Relaxed structures from a DFT study of a free-standing (110) film of 9 cation layers cut from rock salt (Fm-3m) MgO; bare

They can include metastable forms, forms that only their symmetry keeps from distorting, and reference structures, such as a clean host or a free molecule. Many lattices were held, and may come from another functional. Learned potentials proposed many of the starting structures, and made any amorphous part.

A film (9 Mg and 9 O atoms), relaxed in r2SCAN+rVV10:
18
Lattice="2.9606 0 0 0 4.1869 0 0 0 25.8" pbc="T T F"
O 1.483 4.18 7.019
Mg 1.483 2.087 7.103
O 0.003 2.087 8.443
Mg 0.003 4.18 8.387
O 1.483 4.18 9.943
Mg 1.483 2.087 9.962
O 0.003 2.087 11.418
Mg 0.003 4.18 11.41
Mg 1.483 2.087 12.9
O 1.483 4.18 12.9
O 0.002 2.087 14.382
Mg 0.003 4.18 14.39
Mg 1.483 2.087 15.838
O 1.483 4.18 15.857
O 0.002 2.087 17.357
Mg 0.003 4.18 17.413
Mg 1.483 2.087 18.697
O 1.483 4.18 18.781
